Relaxed surfaces of LiCrPO4F (P-1)

Miller indices refer to the conventional cell with roughly a = 5.3 Å, b = 5.1 Å, c = 7.2 Å, alpha = 107.7°, beta = 107.6°, gamma = 98.0°. A slab's termination, or an adsorbate's site, needn't be the most stable one. Unless it was free, the lattice is the bulk crystal's, which may come from another functional.

A (001) slab (16 Cr, 16 F, 16 Li, 64 O and 16 P atoms, net moment 48 μB), relaxed in r2SCAN+U:
128
Lattice="-10.5444 0 0 3.7856 -10.1344 0 0 0 26.9174" pbc="T T F"
O -4.314 -7.118 7.332
O 0.95 -7.118 7.333
O -8.503 -0.741 7.401
O -3.237 -0.742 7.401
Cr 0.447 -9.071 7.549
Cr -4.822 -9.071 7.55
O -8.358 -3.196 8.008
O -3.086 -3.196 8.009
Li -7.317 -4.583 8.605
Li -2.046 -4.582 8.606
P -8.366 -1.828 8.567
P -3.094 -1.827 8.568
F -6.251 -8.807 8.768
F -0.977 -8.812 8.774
O 1.69 -8.726 8.847
P -3.722 -7.137 8.754
P 1.548 -7.138 8.753
F -5.682 -3.905 8.846
F -0.409 -3.906 8.848
O -3.583 -8.725 8.854
O -7.628 -6.518 9.042
O -2.354 -6.518 9.046
O -7.04 -1.466 9.306
O -1.765 -1.463 9.302
O -9.546 -1.495 9.53
O -4.272 -1.496 9.534
Li 2.929 -10.027 9.645
Li -2.343 -10.031 9.657
O -4.737 -6.612 9.775
O 0.536 -6.618 9.779
Cr -5.701 -2.666 10.191
Cr -0.43 -2.664 10.19
Cr -6.332 -7.539 10.32
Cr -1.059 -7.543 10.322
O -7.181 -3.677 10.996
O -1.908 -3.677 10.996
O -2.543 -8.596 11.122
O 2.729 -8.597 11.117
O -5.126 -8.734 11.3
O 0.147 -8.738 11.304
O -4.426 -3.72 11.291
O 0.846 -3.717 11.29
F -5.745 -1.273 11.704
F -0.475 -1.272 11.703
F -6.487 -6.304 11.786
F -1.215 -6.303 11.787
P -3.777 -8.542 12.033
P 1.498 -8.544 12.031
P -8.336 -3.533 11.957
P -3.063 -3.532 11.957
Li -9.316 -0.457 12.185
Li -4.038 -0.453 12.189
Li -4.859 -5.378 12.283
Li 0.417 -5.383 12.274
O -8.298 -2.15 12.698
O -3.026 -2.148 12.697
O -3.8 -7.199 12.806
O 1.473 -7.199 12.801
O -3.761 -9.731 12.997
O 1.515 -9.729 13.001
O -8.317 -4.638 13.037
O -3.043 -4.635 13.041
Cr -6.668 -1.281 13.405
Cr -1.396 -1.282 13.405
Cr -7.447 -6.289 13.509
Cr -2.174 -6.287 13.511
O -6.57 -7.977 13.915
O -1.296 -7.974 13.917
O -5.799 -2.93 13.881
O -0.53 -2.933 13.877
O -10.314 -0.373 14.112
O -5.042 -0.371 14.109
O -5.818 -5.419 14.216
O -0.546 -5.419 14.219
Li -9.259 -2.182 14.632
Li -3.984 -2.189 14.627
Li -4.8 -7.116 14.722
Li 0.47 -7.12 14.719
P -6.551 -9.164 14.884
P -1.279 -9.162 14.882
P -5.778 -4.037 14.959
P -0.507 -4.037 14.959
F -7.627 -1.268 15.128
F -2.356 -1.269 15.129
F -3.095 -6.297 15.217
F 2.172 -6.297 15.211
O -5.201 -8.969 15.612
O 0.07 -8.971 15.611
O -4.414 -3.852 15.622
O 0.858 -3.848 15.622
O -2.512 -9.108 15.794
O 2.761 -9.109 15.797
O -6.932 -3.896 15.922
O -1.66 -3.893 15.924
Cr -7.781 -0.03 16.593
Cr -2.509 -0.03 16.593
Cr -8.416 -4.904 16.725
Cr -3.143 -4.904 16.727
O -9.377 -0.956 17.137
O -4.105 -0.954 17.141
Li -2.709 -7.674 17.261
Li 2.558 -7.677 17.274
O -4.574 -6.069 17.387
O 0.697 -6.068 17.387
O -7.08 -6.104 17.615
O -1.809 -6.102 17.619
O -1.214 -1.051 17.875
O -6.487 -1.049 17.874
O -6.741 -8.979 18.063
O -1.471 -8.976 18.063
F -4.076 -8.893 18.143
F 1.195 -8.894 18.146
F -8.436 -3.661 18.068
F -3.166 -3.658 18.069
P -5.118 -0.43 18.163
P 0.156 -0.433 18.161
Li -6.803 -2.983 18.326
Li -1.531 -2.983 18.323
P -5.753 -5.741 18.353
P -0.481 -5.738 18.353
O -5.762 -4.374 18.917
O -0.489 -4.37 18.915
Cr -5.502 -8.634 19.366
Cr -0.233 -8.63 19.367
O -5.612 -6.83 19.516
O -0.338 -6.825 19.518
O -9.79 -0.454 19.581
O -4.525 -0.448 19.585

A (001) slab (16 Cr, 16 F, 16 Li, 64 O and 16 P atoms, net moment 48 μB), relaxed in r2SCAN+U:
128
Lattice="-10.5444 0 0 3.7856 -10.1344 0 0 0 26.9174" pbc="T T F"
O -4.313 -7.113 6.078
O 0.959 -7.112 6.078
O -8.513 -0.736 6.157
O -3.242 -0.735 6.157
Cr -4.822 -9.063 6.296
Cr 0.449 -9.062 6.296
O -8.365 -3.189 6.769
O -3.093 -3.188 6.769
P -8.366 -1.818 7.324
P -3.094 -1.818 7.324
Li -7.336 -4.562 7.427
Li -2.064 -4.562 7.426
F -6.25 -8.801 7.514
F -0.979 -8.801 7.515
P -3.723 -7.131 7.501
P 1.549 -7.131 7.501
O -3.584 -8.719 7.6
O 1.689 -8.719 7.599
F -5.682 -3.895 7.596
F -0.41 -3.896 7.596
O -7.627 -6.513 7.798
O -2.355 -6.513 7.798
O -7.032 -1.454 8.049
O -1.76 -1.454 8.049
O -9.536 -1.486 8.3
O -4.263 -1.486 8.3
Li -2.337 -10.02 8.379
Li 2.935 -10.02 8.379
O -4.739 -6.607 8.521
O 0.533 -6.607 8.521
Cr -5.703 -2.657 8.941
Cr -0.431 -2.657 8.941
Cr -6.331 -7.536 9.07
Cr -1.059 -7.535 9.07
O -7.202 -3.671 9.72
O -1.93 -3.671 9.72
O -2.539 -8.598 9.868
O 2.733 -8.598 9.867
O -5.123 -8.731 10.047
O 0.149 -8.731 10.047
O -4.443 -3.718 10.049
O 0.829 -3.718 10.049
F -6.481 -6.298 10.535
F -1.208 -6.298 10.535
F -5.751 -1.272 10.459
F -0.479 -1.273 10.459
P -8.344 -3.53 10.7
P -3.072 -3.53 10.7
P -3.774 -8.543 10.779
P 1.499 -8.543 10.779
Li -9.316 -0.453 10.918
Li -4.044 -0.452 10.919
Li -4.848 -5.389 11.041
Li 0.425 -5.388 11.041
O -8.298 -2.15 11.442
O -3.026 -2.15 11.442
O -3.794 -7.199 11.551
O 1.478 -7.2 11.551
O -3.761 -9.73 11.745
O 1.512 -9.73 11.745
O -8.312 -4.637 11.778
O -3.04 -4.637 11.778
Cr -6.672 -1.281 12.159
Cr -1.4 -1.282 12.159
Cr -7.443 -6.288 12.257
Cr -2.171 -6.287 12.257
O -5.803 -2.932 12.639
O -0.531 -2.932 12.639
O -6.569 -7.973 12.672
O -1.297 -7.973 12.672
O -10.321 -0.37 12.865
O -5.049 -0.369 12.866
O -5.817 -5.419 12.974
O -0.545 -5.419 12.974
Li -9.267 -2.18 13.376
Li -3.995 -2.18 13.376
Li -4.798 -7.117 13.496
Li 0.474 -7.117 13.497
P -6.556 -9.161 13.637
P -1.284 -9.161 13.638
P -5.771 -4.039 13.716
P -0.499 -4.039 13.717
F -7.634 -1.271 13.881
F -2.362 -1.271 13.881
F -3.092 -6.297 13.958
F 2.181 -6.297 13.958
O -5.206 -8.973 14.369
O 0.066 -8.972 14.369
O -4.4 -3.851 14.368
O 0.872 -3.851 14.368
O -2.518 -9.105 14.549
O 2.755 -9.106 14.549
O -6.913 -3.899 14.696
O -1.641 -3.898 14.696
Cr -7.784 -0.033 15.346
Cr -2.512 -0.033 15.346
Cr -8.412 -4.912 15.475
Cr -3.14 -4.912 15.475
O -9.376 -0.962 15.895
O -4.104 -0.961 15.895
Li -2.721 -7.683 16.038
Li 2.554 -7.684 16.037
O -4.579 -6.083 16.118
O 0.693 -6.083 16.117
O -7.083 -6.116 16.368
O -1.811 -6.115 16.368
O -6.488 -1.056 16.619
O -1.216 -1.056 16.619
O -6.746 -8.985 16.817
O -1.474 -8.984 16.817
F -8.433 -3.674 16.82
F -3.161 -3.674 16.82
F -4.079 -8.903 16.902
F 1.194 -8.902 16.902
P -5.12 -0.438 16.916
P 0.153 -0.439 16.916
Li -6.779 -3.007 16.992
Li -1.507 -3.007 16.99
P -5.749 -5.752 17.093
P -0.477 -5.751 17.092
O -5.749 -4.381 17.648
O -0.477 -4.38 17.647
Cr -5.507 -8.641 18.121
Cr -0.234 -8.64 18.12
O -5.601 -6.834 18.26
O -0.329 -6.833 18.26
O -9.801 -0.457 18.338
O -4.529 -0.457 18.338

A (001) slab with H2O added as an adsorbate (16 Cr, 16 F, 2 H, 16 Li, 65 O and 16 P atoms, net moment 48 μB), relaxed in r2SCAN+U with the first 34 atoms held:
131
Lattice="-10.5444 0 0 3.7856 -10.1344 0 0 0 26.9174" pbc="T T F"
O -4.313 -7.113 6.078
O 0.959 -7.112 6.078
O -8.513 -0.736 6.157
O -3.242 -0.735 6.157
Cr -4.822 -9.063 6.296
Cr 0.449 -9.062 6.296
O -8.365 -3.189 6.769
O -3.093 -3.188 6.769
P -8.366 -1.818 7.324
P -3.094 -1.818 7.324
Li -7.336 -4.562 7.427
Li -2.064 -4.562 7.426
F -6.25 -8.801 7.514
F -0.979 -8.801 7.515
P -3.723 -7.131 7.501
P 1.549 -7.131 7.501
O -3.584 -8.719 7.6
O 1.689 -8.719 7.599
F -5.682 -3.895 7.596
F -0.41 -3.896 7.596
O -7.627 -6.513 7.798
O -2.355 -6.513 7.798
O -7.032 -1.454 8.049
O -1.76 -1.454 8.049
O -9.536 -1.486 8.3
O -4.263 -1.486 8.3
Li -2.337 -10.02 8.379
Li 2.935 -10.02 8.379
O -4.739 -6.607 8.521
O 0.533 -6.607 8.521
Cr -5.703 -2.657 8.941
Cr -0.431 -2.657 8.941
Cr -6.331 -7.536 9.07
Cr -1.059 -7.535 9.07
O -7.208 -3.665 9.713
O -1.935 -3.668 9.719
O -2.525 -8.624 9.854
O 2.736 -8.6 9.87
O -5.117 -8.73 10.042
O 0.154 -8.731 10.045
O 0.824 -3.719 10.049
O -4.448 -3.725 10.058
F -6.475 -6.296 10.541
F -1.201 -6.296 10.537
F -5.751 -1.273 10.454
F -0.486 -1.272 10.469
P -8.348 -3.521 10.695
P -3.074 -3.531 10.701
P -3.762 -8.533 10.766
P 1.501 -8.536 10.779
Li -9.324 -0.428 10.909
Li -4.042 -0.448 10.879
Li 0.435 -5.397 11.03
Li -4.819 -5.439 11.069
O -8.308 -2.133 11.425
O -3.03 -2.145 11.44
O -3.76 -7.172 11.487
O 1.476 -7.185 11.539
O -3.754 -9.712 11.746
O 1.508 -9.72 11.753
O -8.308 -4.619 11.781
O -3.03 -4.626 11.79
Cr -6.683 -1.27 12.144
Cr -1.408 -1.273 12.169
Cr -7.446 -6.278 12.256
Cr -2.173 -6.289 12.251
O -5.834 -2.933 12.635
O -6.631 -7.974 12.67
O -1.277 -7.972 12.669
O -0.537 -2.924 12.654
O -10.334 -0.361 12.88
O -5.05 -0.376 12.858
O -5.831 -5.416 13.028
O -0.549 -5.412 12.995
Li -3.994 -2.175 13.299
Li -9.287 -2.162 13.361
Li 0.474 -7.116 13.499
P -1.283 -9.166 13.626
P -6.584 -9.146 13.64
P -5.772 -4.018 13.728
P -0.487 -4.032 13.729
F 2.167 -6.28 13.949
F -7.656 -1.268 13.857
F -2.381 -1.266 13.899
F -3.074 -6.289 13.962
Li -4.924 -6.926 14.075
O -4.385 -3.815 14.348
O 0.052 -8.994 14.386
O -5.237 -8.938 14.375
O 0.889 -3.839 14.371
O -2.526 -9.104 14.525
O 2.742 -9.107 14.582
O -1.613 -3.879 14.733
O -6.883 -3.874 14.75
Cr -7.806 -0.017 15.305
Cr -2.516 -0.035 15.377
Cr -8.405 -4.921 15.478
Cr -3.137 -4.892 15.456
O -9.388 -0.945 15.876
Li -2.686 -7.665 15.96
O -4.616 -6.111 15.977
O -4.078 -0.959 16.033
Li 2.589 -7.748 16.11
O 0.671 -6.065 16.108
O -7.089 -6.161 16.353
O -1.83 -6.089 16.381
O -6.514 -1.025 16.597
O -1.216 -1.047 16.627
F -4.058 -8.869 16.805
O -1.47 -8.94 16.784
F -8.395 -3.697 16.837
F -3.167 -3.668 16.811
Li -6.69 -3.08 16.803
O -6.717 -8.99 16.893
Li -1.49 -3.004 16.855
P -5.166 -0.394 16.939
P 0.157 -0.435 16.922
F 1.187 -8.905 16.951
P -5.732 -5.826 17.059
P -0.488 -5.71 17.082
O -5.709 -4.448 17.597
O -0.48 -4.337 17.629
Cr -0.269 -8.577 18.121
Cr -5.366 -8.753 18.166
O -5.503 -6.896 18.191
O -0.336 -6.783 18.265
O -9.768 -0.539 18.336
O -4.735 -0.358 18.427
H -3.056 -9.64 19.112
O -3.824 -9.231 19.551
H -4.15 -9.93 20.134

A (001) slab with H2O added as an adsorbate (16 Cr, 16 F, 2 H, 16 Li, 65 O and 16 P atoms, net moment 48 μB), relaxed in r2SCAN+U with the first 34 atoms held:
131
Lattice="-10.5444 0 0 3.7856 -10.1344 0 0 0 26.9174" pbc="T T F"
O -4.313 -7.113 6.078
O 0.959 -7.112 6.078
O -8.513 -0.736 6.157
O -3.242 -0.735 6.157
Cr -4.822 -9.063 6.296
Cr 0.449 -9.062 6.296
O -8.365 -3.189 6.769
O -3.093 -3.188 6.769
P -8.366 -1.818 7.324
P -3.094 -1.818 7.324
Li -7.336 -4.562 7.427
Li -2.064 -4.562 7.426
F -6.25 -8.801 7.514
F -0.979 -8.801 7.515
P -3.723 -7.131 7.501
P 1.549 -7.131 7.501
O -3.584 -8.719 7.6
O 1.689 -8.719 7.599
F -5.682 -3.895 7.596
F -0.41 -3.896 7.596
O -7.627 -6.513 7.798
O -2.355 -6.513 7.798
O -7.032 -1.454 8.049
O -1.76 -1.454 8.049
O -9.536 -1.486 8.3
O -4.263 -1.486 8.3
Li -2.337 -10.02 8.379
Li 2.935 -10.02 8.379
O -4.739 -6.607 8.521
O 0.533 -6.607 8.521
Cr -5.703 -2.657 8.941
Cr -0.431 -2.657 8.941
Cr -6.331 -7.536 9.07
Cr -1.059 -7.535 9.07
O -7.213 -3.662 9.713
O -1.94 -3.663 9.716
O -2.524 -8.623 9.857
O 2.747 -8.622 9.859
O -5.114 -8.728 10.042
O 0.158 -8.731 10.039
O -4.452 -3.723 10.061
O 0.82 -3.722 10.059
F -6.472 -6.295 10.541
F -1.198 -6.296 10.543
F -5.752 -1.269 10.459
F -0.487 -1.273 10.468
P -8.35 -3.519 10.697
P -3.077 -3.524 10.7
P -3.761 -8.528 10.768
P 1.509 -8.528 10.769
Li -9.324 -0.427 10.89
Li -4.044 -0.43 10.877
Li -4.819 -5.434 11.064
Li 0.451 -5.425 11.062
O -8.309 -2.127 11.424
O -3.036 -2.135 11.434
O -3.761 -7.164 11.484
O 1.503 -7.162 11.482
O -3.754 -9.704 11.753
O 1.513 -9.704 11.755
O -8.301 -4.608 11.792
O -3.028 -4.616 11.792
Cr -6.685 -1.262 12.147
Cr -7.455 -6.279 12.248
Cr -1.416 -1.261 12.161
Cr -2.174 -6.283 12.252
O -5.838 -2.926 12.642
O -6.618 -7.967 12.681
O -1.305 -7.962 12.693
O -0.555 -2.917 12.657
O -10.335 -0.361 12.875
O -5.054 -0.366 12.871
O -5.839 -5.41 13.032
O -0.564 -5.405 13.034
Li -9.287 -2.157 13.336
Li -4.006 -2.167 13.294
P -1.296 -9.156 13.639
P -6.582 -9.149 13.639
P -5.776 -4.014 13.73
P -0.5 -4.013 13.74
F 2.168 -6.271 13.947
F -7.658 -1.27 13.865
F -2.398 -1.258 13.889
Li 0.361 -6.961 13.986
Li -4.929 -6.936 14.039
F -3.093 -6.277 13.954
O -5.239 -8.952 14.384
O 0.032 -8.976 14.415
O -4.392 -3.807 14.355
O 0.882 -3.818 14.374
O -2.535 -9.111 14.55
O 2.739 -9.112 14.574
O -6.884 -3.866 14.758
O -1.621 -3.86 14.754
Cr -7.811 -0.03 15.319
Cr -2.525 -0.034 15.366
Cr -8.404 -4.913 15.463
Cr -3.154 -4.895 15.453
O -9.39 -0.964 15.892
Li -2.738 -7.684 15.997
O -4.628 -6.12 15.977
O 0.627 -6.088 16
O -4.091 -0.952 16.025
Li 2.629 -7.769 16.08
O -7.104 -6.161 16.35
O -1.85 -6.113 16.365
O -1.23 -1.057 16.613
O -6.514 -1.031 16.631
F -4.077 -8.887 16.834
O -1.481 -8.942 16.816
F -8.396 -3.713 16.841
F -3.174 -3.687 16.823
Li -6.691 -3.086 16.796
Li -1.494 -3.02 16.804
O -6.728 -9.005 16.883
F 1.197 -8.896 16.927
P 0.141 -0.45 16.92
P -0.495 -5.731 17.033
P -5.163 -0.398 16.958
P -5.744 -5.832 17.057
O -5.718 -4.454 17.597
O -0.461 -4.353 17.562
Cr -0.238 -8.59 18.116
Cr -5.402 -8.763 18.18
O -5.522 -6.904 18.19
O -0.295 -6.785 18.217
O -9.81 -0.55 18.345
O -4.687 -0.365 18.434
H -3.084 -9.535 19.226
O -3.958 -9.367 19.611
H -8.066 -0.118 19.838

A (001) slab (16 Cr, 16 F, 16 Li, 64 O and 16 P atoms, net moment 48 μB), relaxed in r2SCAN+U with the first 34 atoms held:
128
Lattice="-10.5444 0 0 3.7856 -10.1344 0 0 0 26.9174" pbc="T T F"
O -4.313 -7.113 6.078
O 0.959 -7.112 6.078
O -8.513 -0.736 6.157
O -3.242 -0.735 6.157
Cr -4.822 -9.063 6.296
Cr 0.449 -9.062 6.296
O -8.365 -3.189 6.769
O -3.093 -3.188 6.769
P -8.366 -1.818 7.324
P -3.094 -1.818 7.324
Li -7.336 -4.562 7.427
Li -2.064 -4.562 7.426
F -6.25 -8.801 7.514
F -0.979 -8.801 7.515
P -3.723 -7.131 7.501
P 1.549 -7.131 7.501
O -3.584 -8.719 7.6
O 1.689 -8.719 7.599
F -5.682 -3.895 7.596
F -0.41 -3.896 7.596
O -7.627 -6.513 7.798
O -2.355 -6.513 7.798
O -7.032 -1.454 8.049
O -1.76 -1.454 8.049
O -9.536 -1.486 8.3
O -4.263 -1.486 8.3
Li -2.337 -10.02 8.379
Li 2.935 -10.02 8.379
O -4.739 -6.607 8.521
O 0.533 -6.607 8.521
Cr -5.703 -2.657 8.941
Cr -0.431 -2.657 8.941
Cr -6.331 -7.536 9.07
Cr -1.059 -7.535 9.07
O -7.211 -3.661 9.717
O -1.939 -3.662 9.718
O -2.525 -8.622 9.859
O 2.747 -8.621 9.858
O -5.115 -8.73 10.041
O 0.157 -8.73 10.042
O -4.451 -3.72 10.06
O 0.821 -3.72 10.06
F -6.471 -6.297 10.543
F -1.199 -6.296 10.543
F -5.755 -1.269 10.463
F -0.483 -1.269 10.462
P -8.35 -3.52 10.7
P -3.077 -3.52 10.7
P -3.763 -8.529 10.768
P 1.509 -8.528 10.768
Li -9.322 -0.428 10.893
Li -4.049 -0.429 10.894
Li -4.822 -5.427 11.061
Li 0.45 -5.426 11.062
O -8.308 -2.131 11.433
O -3.036 -2.131 11.433
O -3.766 -7.164 11.485
O 1.505 -7.164 11.486
O -3.757 -9.704 11.754
O 1.516 -9.703 11.754
O -8.303 -4.613 11.792
O -3.031 -4.613 11.792
Cr -6.685 -1.261 12.153
Cr -1.412 -1.261 12.153
Cr -7.451 -6.281 12.25
Cr -2.18 -6.281 12.25
O -6.589 -7.959 12.698
O -1.316 -7.958 12.699
O -5.831 -2.919 12.65
O -0.559 -2.919 12.65
O -10.328 -0.36 12.871
O -5.056 -0.36 12.871
O -5.84 -5.406 13.028
O -0.568 -5.405 13.028
Li -9.284 -2.159 13.331
Li -4.012 -2.159 13.329
P -6.57 -9.153 13.644
P -1.298 -9.153 13.645
P -5.782 -4.013 13.735
P -0.51 -4.013 13.735
F -3.106 -6.276 13.947
F 2.166 -6.276 13.947
F -7.656 -1.264 13.876
F -2.384 -1.264 13.876
Li -4.922 -6.958 13.982
Li 0.352 -6.961 13.972
O -5.234 -8.968 14.406
O 0.039 -8.969 14.406
O -4.401 -3.816 14.37
O 0.87 -3.817 14.371
O -2.534 -9.113 14.563
O 2.739 -9.114 14.563
O -6.903 -3.865 14.748
O -1.633 -3.865 14.747
Cr -7.798 -0.043 15.348
Cr -2.525 -0.043 15.349
Cr -8.424 -4.908 15.454
Cr -3.152 -4.907 15.455
O -9.379 -0.98 15.915
O -4.105 -0.981 15.917
Li -2.709 -7.73 16.034
Li 2.562 -7.73 16.033
O -4.639 -6.114 15.995
O 0.633 -6.114 15.996
O -7.118 -6.144 16.346
O -1.846 -6.143 16.346
O -6.496 -1.069 16.619
O -1.224 -1.07 16.62
O -6.75 -9.001 16.826
O -1.477 -9 16.827
F -8.437 -3.712 16.834
F -3.165 -3.712 16.834
Li -6.758 -3.045 16.842
Li -1.487 -3.044 16.847
F -4.08 -8.912 16.912
F 1.192 -8.913 16.913
P -5.129 -0.457 16.926
P 0.143 -0.458 16.925
P -5.767 -5.779 17.037
P -0.494 -5.779 17.037
O -5.738 -4.403 17.572
O -0.465 -4.403 17.572
Cr -5.508 -8.664 18.122
Cr -0.236 -8.663 18.123
O -5.575 -6.844 18.204
O -0.304 -6.843 18.204
O -9.818 -0.467 18.353
O -4.548 -0.466 18.355
